Relaxed crystal structures

PtCuZn2 (I4/mmm), relaxed in r2SCAN:
{"group": "I4/mmm", "cell": {"a": 3.816, "c": 7.358}, "sites": [["Pt", "2a", 0, 0, 0], ["Cu", "2b", 0, 0, 0.5], ["Zn", "4d", 0, 0.5, 0.25]]}

PtCuZn2 (I4/mmm), relaxed in r2SCAN:
{"group": "I4/mmm", "cell": {"a": 3.84, "c": 14.522}, "sites": [["Pt", "4e", 0, 0, 0.1246], ["Cu", "4e", 0, 0, 0.3747], ["Zn", "4c", 0, 0.5, 0], ["Zn", "4d", 0, 0.5, 0.25]]}

PtCuZn2 (I4/mmm), relaxed in r2SCAN:
{"group": "I4/mmm", "cell": {"a": 3.856, "c": 21.604}, "sites": [["Pt", "2a", 0, 0, 0], ["Pt", "4e", 0, 0, 0.1668], ["Cu", "4e", 0, 0, 0.3336], ["Cu", "2b", 0, 0, 0.5], ["Zn", "8g", 0, 0.5, 0.0833], ["Zn", "4d", 0, 0.5, 0.25]]}
